Relaxed structures from a DFT study of the aqueous cleavage of the Si-O bond of Si(OH)2F-OSi(OH)3 (a cluster model of SiO2) by two HF; 3 further explicit waters, its parts already together

They can include metastable forms and fragments. Learned potentials proposed many of the starting structures.

The reactants' complex (3 F, 13 H, 9 O and 2 Si atoms, singlet), relaxed in B3LYP-D4 in a continuum of water:
27
pbc="F F F"
O -0.132 1.74 1.27
Si -1.645 1.194 0.907
O -2.293 1.895 -0.401
O -2.572 1.51 2.206
O -1.432 -0.403 0.687
Si -1.143 -1.689 -0.252
O -0.506 -1.253 -1.679
O -0.24 -2.8 0.485
F -2.557 -2.405 -0.523
F 0.877 2.018 -2.897
F -1.223 1.042 -2.61
O 2.089 0.409 0.819
O 2.064 -0.114 -1.629
O 1.838 -1.925 1.998
H 0.006 2.682 1.456
H -1.931 1.635 -1.293
H -3.537 1.445 2.137
H -0.832 -0.41 -2.111
H 0.532 -2.524 1.039
H 1.81 0.706 -2.108
H -0.064 1.611 -2.786
H 2.022 -0.472 1.307
H 1.251 0.931 1.017
H 2.096 0.201 -0.219
H 1.269 -0.685 -1.718
H 1.613 -1.867 2.942
H 2.64 -2.473 1.957

The products' complex (3 F, 13 H, 9 O and 2 Si atoms, singlet), relaxed in B3LYP-D4 in a continuum of water:
27
pbc="F F F"
O 2.01 0.061 1.966
Si 1.307 -1.308 1.454
O 1.684 -1.7 -0.106
O 1.841 -2.563 2.348
O -0.324 -1.176 1.476
Si -0.69 2.52 0.569
O 0.92 2.282 0.963
O -1.467 1.625 -0.609
F -1.096 1.343 1.772
F -1.546 3.625 1.418
F -0.299 3.687 -0.588
O 0.006 -1.521 -2.128
O -2.014 -1.787 -0.599
O -0.08 0.916 -2.818
H 1.649 0.922 1.622
H 2.595 -1.955 -0.324
H 1.811 -2.502 3.315
H 1.545 2.811 0.444
H -1.87 0.794 -0.313
H -0.634 1.283 -2.081
H -0.688 -0.281 1.672
H -0.869 -1.673 -1.604
H 0.722 -1.584 -1.426
H -1.496 -1.692 0.236
H -2.421 -2.666 -0.564
H -0.581 1.075 -3.634
H -0.014 -0.535 -2.463

An intermediate (3 F, 13 H, 9 O and 2 Si atoms, singlet), relaxed in B3LYP-D4 in a continuum of water:
27
pbc="F F F"
O 2.176 -1.183 0.954
Si 1.767 -0.327 -0.382
O 3.161 0.257 -0.998
O 0.975 -1.256 -1.496
O 0.694 0.759 0.116
Si -0.211 2.033 -0.473
O 0.025 3.571 0.11
O -1.429 1.622 -1.569
F -1.359 1.785 0.798
F -2.642 -1.892 0.276
F 0.893 2.295 -1.771
O -1.796 -0.432 2.05
O -1.678 -1.029 -1.708
O 0.373 -1.351 3.023
H 2.886 -1.841 0.921
H 3.111 0.823 -1.784
H 1.457 -1.924 -2.008
H 0.664 4.086 -0.403
H -1.183 1.803 -2.49
H -2.158 -1.078 1.318
H -1.717 -0.026 -1.661
H -0.917 -0.817 2.434
H -1.587 0.433 1.594
H -2.139 -1.441 -0.783
H -0.703 -1.241 -1.684
H 0.278 -2.276 3.3
H 1.061 -1.355 2.315

An intermediate (3 F, 13 H, 9 O and 2 Si atoms, singlet), relaxed in B3LYP-D4 in a continuum of water:
27
pbc="F F F"
O 0.752 2.662 -1.565
Si 0.867 1.29 -0.706
O 2.032 0.428 -1.404
O 1.109 1.528 0.905
O -0.567 0.434 -0.727
Si -2.365 0.975 -0.298
O -2.241 -0.085 0.982
O -2.844 0.512 -1.8
F -3.891 1.493 0.122
F -1.725 2.462 -0.098
F 0.949 -2.453 1.289
O 3.072 -1.599 -0.083
O -0.378 -2.031 -0.946
O 0.011 -0.521 2.285
H 0.034 3.278 -1.353
H 2.452 -0.337 -0.905
H 1.878 2.032 1.214
H -3.039 -0.151 1.531
H -0.892 -0.41 1.856
H -2.157 0.189 -2.401
H 2.346 -1.947 0.491
H -0.474 -0.624 -0.856
H 3.776 -1.331 0.527
H 0.163 -2.294 -1.708
H 0.13 -2.313 -0.139
H 0.532 0.255 1.946
H 0.467 -1.444 1.841
